Relaxed structures: Im-3m W(110) on Pnma Ca3SiO(110)

11 cells of W(110) on 1 of Ca3SiO(110), with [3-3-1] along [001]; the film is strained by +2.3% and −3.8% in the plane and +0.7% along its normal. The learned potential PET-MAD placed the film on the substrate, for up to three pairs of terminations. DFT then relaxed up to 6 Å on each side of the interface, with the rest of the substrate held and the rest of the film rigid, and the same atoms of each slab alone.

The interface (Ca54O18Si18W66), relaxed in r2SCAN+rVV10:
156
Lattice="6.652 0 0 0 11.4833 0 0 0 51.2" pbc="T T F"
Ca 2.933 7.651 6.683
Ca 5.398 10.337 6.699
Si 6.509 7.644 6.776
Ca 5.399 5.028 6.886
O 3.45 5.813 7.941
O 6.632 11.402 8.07
Ca 1.701 1.021 8.835
Ca 1.383 6.289 9.096
Ca 0.448 9.506 9.193
Si 3.445 9.744 9.229
Ca 4.792 7.083 9.338
Si 6.556 3.702 9.371
Ca 3.509 3.983 9.389
Ca 5.17 0.861 9.453
O 3.299 1.93 10.51
O 0.043 7.637 10.625
Ca 1.576 2.887 11.787
Ca 6.436 5.733 11.937
Ca 1.832 8.356 11.92
Ca 5.192 8.861 11.949
Ca 3.07 11.461 11.856
Si 0.027 0.028 12.038
Ca 4.945 2.76 12.049
Si 3.321 5.705 11.957
O 0 3.819 13.276
O 3.326 9.56 13.276
Ca 1.707 4.877 14.504
Ca 0.218 1.904 14.628
Si 3.329 1.915 14.643
Si 0.003 7.638 14.617
Ca 3.544 7.649 14.632
Ca 4.945 10.67 14.577
Ca 1.619 10.366 14.683
Ca 5.033 4.675 14.756
O 3.326 5.734 15.983
O 0 11.476 15.983
Ca 1.619 6.793 17.211
Ca 5.033 1.102 17.284
Ca 3.108 3.819 17.335
Si 3.323 9.553 17.324
Ca 6.434 9.564 17.339
Ca 1.707 0.798 17.39
Si 6.649 3.83 17.35
Ca 4.945 6.591 17.463
O 3.326 1.907 18.691
O 0 7.649 18.691
Ca 1.707 8.708 19.918
Ca 4.945 3.017 19.991
Ca 0.218 5.734 20.042
Si 0.003 11.468 20.031
Ca 3.544 11.479 20.047
Ca 1.619 2.713 20.097
Si 3.329 5.745 20.058
Ca 5.033 8.506 20.17
O 0 3.823 21.398
O 3.326 9.564 21.398
Ca 1.619 10.623 22.625
Si 3.323 1.9 22.738
Ca 5.033 4.933 22.698
Ca 3.108 7.649 22.749
Ca 6.434 1.911 22.754
Ca 1.707 4.628 22.805
Si 6.649 7.66 22.765
Ca 4.945 10.421 22.877
O 3.326 5.738 24.105
O 0 11.479 24.105
Ca 1.833 0.962 25.223
Si 0.016 3.844 25.288
Ca 4.894 6.843 25.429
Ca 0.165 9.558 25.396
Si 3.327 9.592 25.424
Ca 1.531 6.473 25.502
Ca 5.152 1.03 25.7
Ca 3.614 3.844 25.652
O 3.229 1.839 26.731
O 6.573 7.653 26.811
Ca 1.379 2.829 27.764
Ca 1.704 8.473 28.019
Ca 4.976 8.888 27.998
Si 3.26 5.897 28.098
Si 0.068 11.434 28.122
Ca 3.283 0.037 28.154
Ca 6.228 5.534 28.32
O 0.353 3.78 29.438
O 3.137 9.55 29.366
Ca 5.899 2.194 30.392
Ca 1.95 4.72 30.612
Ca 3.7 7.781 30.647
Ca 1.337 10.39 30.656
Si 0.399 7.381 31.455
W 1.363 0.593 33.437
W 3.789 1.599 33.364
W 4.341 4.705 33.415
W 0.12 5.714 33.401
W 2.564 6.786 33.404
W 5.004 7.867 33.42
W 0.79 8.945 33.429
W 5.619 11.021 33.438
W 6.177 2.667 33.485
W 1.955 3.626 33.5
W 3.203 9.989 33.478
W 3.478 0.031 35.648
W 5.882 1.069 35.643
W 2.257 5.262 35.644
W 4.686 6.294 35.628
W 0.449 7.34 35.64
W 2.872 8.381 35.638
W 5.302 9.423 35.647
W 1.672 2.113 35.654
W 4.078 3.165 35.654
W 6.488 4.206 35.671
W 1.06 10.48 35.667
W 1.356 0.546 37.897
W 3.776 1.597 37.901
W 6.198 2.642 37.898
W 1.963 3.687 37.905
W 4.376 4.735 37.9
W 0.146 5.776 37.897
W 2.567 6.819 37.887
W 4.989 7.859 37.891
W 0.755 8.902 37.897
W 3.176 9.943 37.899
W 5.588 10.992 37.901
W 3.474 0.031 40.151
W 5.893 1.075 40.151
W 1.66 2.119 40.151
W 4.079 3.163 40.151
W 6.498 4.207 40.151
W 2.265 5.251 40.151
W 4.684 6.295 40.151
W 0.451 7.339 40.151
W 2.869 8.382 40.151
W 5.288 9.426 40.151
W 1.055 10.47 40.151
W 1.359 0.555 42.393
W 3.778 1.599 42.393
W 6.197 2.643 42.393
W 1.963 3.687 42.393
W 4.382 4.731 42.393
W 0.149 5.775 42.393
W 2.568 6.819 42.393
W 4.987 7.863 42.393
W 0.754 8.906 42.393
W 3.173 9.951 42.393
W 5.592 10.994 42.393
W 3.473 0.034 44.558
W 5.892 1.078 44.558
W 1.659 2.122 44.558
W 4.078 3.166 44.558
W 6.497 4.21 44.558
W 2.264 5.254 44.558
W 4.683 6.298 44.558
W 0.449 7.342 44.558
W 2.868 8.386 44.558
W 5.287 9.43 44.558
W 1.054 10.473 44.558

The strained slab of Im-3m W(110) alone (W66), relaxed in r2SCAN+rVV10:
66
Lattice="6.652 0 0 0 11.4833 0 0 0 25.6" pbc="T T F"
W 1.34 0.547 7.239
W 3.759 1.591 7.239
W 6.178 2.634 7.239
W 1.945 3.679 7.239
W 4.364 4.723 7.239
W 0.131 5.766 7.239
W 2.55 6.811 7.239
W 4.968 7.854 7.239
W 0.735 8.898 7.239
W 3.154 9.942 7.239
W 5.573 10.986 7.239
W 3.457 0.026 9.419
W 5.875 1.07 9.419
W 1.642 2.114 9.419
W 4.061 3.157 9.419
W 6.48 4.201 9.419
W 2.247 5.245 9.419
W 4.666 6.289 9.419
W 0.433 7.333 9.419
W 2.852 8.377 9.419
W 5.271 9.421 9.419
W 1.038 10.465 9.419
W 1.34 0.548 11.67
W 3.759 1.592 11.67
W 6.178 2.636 11.67
W 1.945 3.68 11.67
W 4.364 4.724 11.67
W 0.131 5.768 11.67
W 2.55 6.811 11.67
W 4.968 7.855 11.67
W 0.735 8.899 11.67
W 3.154 9.943 11.67
W 5.573 10.987 11.67
W 3.457 0.027 13.925
W 5.876 1.071 13.925
W 1.643 2.115 13.925
W 4.062 3.158 13.925
W 6.481 4.202 13.925
W 2.248 5.246 13.925
W 4.667 6.29 13.925
W 0.433 7.334 13.925
W 2.852 8.378 13.925
W 5.271 9.422 13.925
W 1.038 10.466 13.925
W 1.341 0.551 16.166
W 3.76 1.595 16.166
W 6.179 2.639 16.166
W 1.946 3.683 16.166
W 4.365 4.726 16.166
W 0.132 5.77 16.166
W 2.551 6.814 16.166
W 4.97 7.858 16.166
W 0.737 8.902 16.166
W 3.156 9.946 16.166
W 5.575 10.99 16.166
W 3.456 0.03 18.332
W 5.875 1.074 18.332
W 1.642 2.118 18.332
W 4.061 3.162 18.332
W 6.48 4.206 18.332
W 2.246 5.25 18.332
W 4.665 6.294 18.332
W 0.432 7.337 18.332
W 2.851 8.381 18.332
W 5.27 9.425 18.332
W 1.037 10.469 18.332

The interface (Ca54O18Si18W66), relaxed in r2SCAN+rVV10:
156
Lattice="6.652 0 0 0 11.4833 0 0 0 51.2" pbc="T T F"
Ca 6.238 1.861 6.684
Ca 2.053 4.591 6.728
Si 3.186 1.901 6.806
Ca 2.104 10.756 6.93
O 0.124 0.063 7.967
O 3.289 5.671 8.092
Ca 4.994 6.782 8.894
Ca 4.731 0.597 9.198
Ca 3.77 3.776 9.209
Si 0.106 4.017 9.233
Ca 1.466 1.346 9.327
Si 3.232 9.46 9.423
Ca 0.169 9.737 9.421
Ca 1.819 6.603 9.466
O 6.62 7.683 10.548
O 3.323 1.916 10.66
Ca 4.926 8.675 11.849
Ca 1.708 3.085 11.888
Ca 6.383 5.743 11.892
Ca 3.094 0.001 11.966
Si 6.611 0.015 11.999
Si 3.347 5.743 12.048
Ca 4.945 2.76 12.079
Ca 1.626 8.478 12.07
O 0 3.819 13.306
O 3.326 9.56 13.306
Ca 1.707 4.877 14.534
Si 0.003 7.638 14.646
Ca 4.945 10.67 14.606
Ca 0.218 1.904 14.657
Si 3.329 1.915 14.673
Ca 3.544 7.649 14.662
Ca 1.619 10.366 14.713
Ca 5.033 4.675 14.786
O 3.326 5.734 16.013
O 0 11.476 16.013
Ca 1.619 6.793 17.241
Ca 5.033 1.102 17.314
Ca 1.707 0.798 17.42
Ca 3.108 3.819 17.364
Si 6.649 3.83 17.38
Si 3.323 9.553 17.354
Ca 6.434 9.564 17.369
Ca 4.945 6.591 17.493
O 3.326 1.907 18.72
O 0 7.649 18.72
Ca 1.707 8.708 19.948
Ca 4.945 3.017 20.021
Ca 1.619 2.713 20.127
Ca 0.218 5.734 20.072
Si 3.329 5.745 20.087
Si 0.003 11.468 20.061
Ca 3.544 11.479 20.076
Ca 5.033 8.506 20.2
O 0 3.823 21.427
O 3.326 9.564 21.427
Ca 5.033 4.933 22.728
Ca 1.619 10.623 22.655
Si 3.323 1.9 22.768
Ca 6.434 1.911 22.783
Ca 1.707 4.628 22.834
Ca 3.108 7.649 22.779
Si 6.649 7.66 22.794
Ca 4.945 10.421 22.907
O 3.326 5.738 24.135
O 0 11.479 24.135
Ca 5.121 6.743 25.285
Si 3.332 9.601 25.345
Ca 1.578 1.119 25.436
Ca 3.474 3.835 25.442
Si 0.022 3.855 25.44
Ca 4.873 0.758 25.552
Ca 1.808 6.779 25.68
Ca 0.284 9.599 25.682
O 3.257 1.915 26.846
O 6.563 7.597 26.752
Ca 4.719 8.572 27.837
Ca 5.066 2.761 28.038
Si 6.547 0.135 28.143
Ca 1.739 3.161 28.123
Si 3.442 5.724 28.106
Ca 0 5.76 28.097
Ca 2.875 11.274 28.261
O 6.528 3.815 29.373
O 3.597 9.553 29.459
Ca 2.45 8.002 30.415
Ca 0.312 1.976 30.648
Ca 4.806 4.772 30.658
Ca 5.149 10.472 30.654
Si 3.593 2.049 31.461
W 3.97 0.487 33.424
W 1.535 1.578 33.424
W 5.733 2.659 33.422
W 3.288 3.723 33.424
W 0.863 4.751 33.427
W 2.704 6.782 33.449
W 0.317 7.873 33.364
W 2.136 9.929 33.446
W 5.132 5.833 33.509
W 4.536 8.871 33.465
W 6.389 10.963 33.509
W 6.047 1.075 35.65
W 3.623 2.115 35.65
W 1.208 3.162 35.638
W 2.407 8.381 35.643
W 1.831 0.035 35.657
W 5.434 4.194 35.654
W 3.011 5.253 35.67
W 0.606 6.289 35.651
W 4.846 7.34 35.66
W 0.006 9.42 35.663
W 4.237 10.46 35.681
W 3.933 0.555 37.905
W 1.513 1.6 37.901
W 5.743 2.639 37.896
W 3.323 3.682 37.903
W 0.902 4.724 37.905
W 5.14 5.77 37.908
W 2.722 6.814 37.902
W 0.302 7.859 37.907
W 4.532 8.908 37.905
W 2.114 9.947 37.909
W 6.354 10.997 37.907
W 1.814 0.03 40.158
W 6.047 1.074 40.158
W 3.628 2.118 40.158
W 1.209 3.162 40.158
W 5.442 4.206 40.158
W 3.023 5.25 40.158
W 0.604 6.294 40.158
W 4.837 7.338 40.158
W 2.418 8.382 40.158
W 0 9.426 40.158
W 4.233 10.47 40.158
W 3.931 0.55 42.399
W 1.512 1.594 42.399
W 5.745 2.638 42.399
W 3.327 3.682 42.399
W 0.908 4.726 42.399
W 5.141 5.77 42.399
W 2.722 6.814 42.399
W 0.303 7.858 42.399
W 4.536 8.902 42.399
W 2.117 9.945 42.399
W 6.35 10.989 42.399
W 1.813 0.027 44.564
W 6.046 1.071 44.564
W 3.627 2.115 44.564
W 1.208 3.159 44.564
W 5.441 4.203 44.564
W 3.022 5.247 44.564
W 0.603 6.291 44.564
W 4.836 7.335 44.564
W 2.417 8.379 44.564
W 6.651 9.423 44.564
W 4.232 10.466 44.564

The interface (Ca54O18Si18W66), relaxed in r2SCAN+rVV10:
156
Lattice="6.652 0 0 0 11.4833 0 0 0 51.2" pbc="T T F"
Ca 2.184 4.585 6.635
Si 3.314 1.906 6.708
Ca 6.296 1.978 6.785
Ca 4.345 10.701 6.942
O 6.353 0.02 7.959
O 3.296 5.637 8.103
Ca 1.757 0.983 9.021
Ca 4.987 6.734 8.959
Ca 3.722 3.723 9.207
Ca 0.248 9.638 9.217
Si 0.124 3.856 9.29
Ca 1.812 6.502 9.493
Si 3.33 9.512 9.455
Ca 5.059 0.787 9.63
O 0.019 7.655 10.542
O 3.331 1.882 10.683
Ca 1.633 2.977 11.813
Ca 6.41 5.728 11.933
Ca 5.002 8.704 11.87
Ca 1.677 8.475 12.049
Ca 3.059 11.475 12.018
Ca 4.945 2.76 12.11
Si 3.358 5.72 12.055
Si 0.006 11.464 12.055
O 0 3.819 13.337
O 3.326 9.56 13.337
Ca 1.707 4.877 14.565
Ca 4.945 10.67 14.638
Ca 0.218 1.904 14.689
Si 3.329 1.915 14.704
Si 0.003 7.638 14.678
Ca 3.544 7.649 14.693
Ca 1.619 10.366 14.744
Ca 5.033 4.675 14.817
O 3.326 5.734 16.044
O 0 11.476 16.044
Ca 5.033 1.102 17.345
Ca 1.619 6.793 17.272
Ca 3.108 3.819 17.396
Si 6.649 3.83 17.411
Si 3.323 9.553 17.385
Ca 6.434 9.564 17.4
Ca 1.707 0.798 17.451
Ca 4.945 6.591 17.524
O 3.326 1.907 18.752
O 0 7.649 18.752
Ca 1.707 8.708 19.979
Ca 4.945 3.017 20.052
Ca 0.218 5.734 20.103
Si 3.329 5.745 20.119
Si 0.003 11.468 20.092
Ca 3.544 11.479 20.108
Ca 1.619 2.713 20.158
Ca 5.033 8.506 20.231
O 0 3.823 21.459
O 3.326 9.564 21.459
Ca 1.619 10.623 22.686
Si 3.323 1.9 22.799
Ca 6.434 1.911 22.814
Ca 5.033 4.933 22.759
Ca 3.108 7.649 22.81
Si 6.649 7.66 22.826
Ca 1.707 4.628 22.866
Ca 4.945 10.421 22.938
O 3.326 5.738 24.166
O 0 11.479 24.166
Ca 1.787 1.036 25.246
Si 6.647 3.824 25.391
Ca 5.036 6.791 25.362
Si 3.318 9.608 25.399
Ca 3.586 3.842 25.504
Ca 5.103 0.919 25.687
Ca 1.698 6.698 25.729
Ca 0.189 9.573 25.829
O 3.334 1.892 26.842
O 6.454 7.568 26.897
Ca 1.542 3.015 27.773
Si 3.344 5.588 28.036
Ca 2.955 11.326 27.97
Ca 4.47 8.435 28.074
Si 6.568 0.069 28.303
Ca 6.486 5.736 28.272
Ca 4.906 2.896 28.582
O 3.369 9.764 29.445
O 0.319 3.761 29.454
Ca 1.545 9.191 30.386
Ca 2.14 4.843 30.639
Ca 0.611 1.816 30.668
Ca 4.778 10.835 30.707
Si 3.635 2.174 31.518
W 5.705 1.672 33.416
W 3.938 3.826 33.445
W 4.527 6.891 33.441
W 0.297 7.936 33.39
W 0.843 11.028 33.439
W 3.257 0.558 33.45
W 1.506 2.74 33.458
W 6.363 4.829 33.468
W 2.106 5.916 33.528
W 2.693 8.978 33.491
W 5.125 9.955 33.551
W 5.415 0.118 35.678
W 1.188 1.151 35.655
W 3.613 2.193 35.671
W 6.024 3.24 35.657
W 1.803 4.269 35.677
W 4.224 5.335 35.69
W 6.627 6.37 35.67
W 2.395 7.413 35.683
W 4.832 8.448 35.681
W 0.588 9.502 35.683
W 2.992 10.541 35.702
W 3.304 0.632 37.924
W 5.726 1.674 37.919
W 1.493 2.714 37.917
W 3.913 3.756 37.923
W 6.334 4.797 37.927
W 2.095 5.845 37.929
W 4.517 6.887 37.928
W 0.285 7.935 37.929
W 2.708 8.984 37.93
W 5.124 10.027 37.931
W 0.884 11.073 37.928
W 5.424 0.106 40.179
W 1.191 1.15 40.179
W 3.61 2.194 40.179
W 6.029 3.238 40.179
W 1.796 4.282 40.179
W 4.215 5.326 40.179
W 6.634 6.37 40.179
W 2.401 7.414 40.179
W 4.82 8.458 40.179
W 0.587 9.502 40.179
W 3.006 10.546 40.179
W 3.309 0.63 42.42
W 5.728 1.674 42.42
W 1.495 2.718 42.42
W 3.914 3.762 42.42
W 6.332 4.806 42.42
W 2.099 5.85 42.42
W 4.518 6.894 42.42
W 0.285 7.938 42.42
W 2.704 8.982 42.42
W 5.123 10.026 42.42
W 0.89 11.07 42.42
W 5.423 0.11 44.585
W 1.19 1.153 44.585
W 3.609 2.197 44.585
W 6.028 3.241 44.585
W 1.795 4.285 44.585
W 4.214 5.329 44.585
W 6.633 6.373 44.585
W 2.4 7.417 44.585
W 4.819 8.461 44.585
W 0.586 9.505 44.585
W 3.004 10.549 44.585
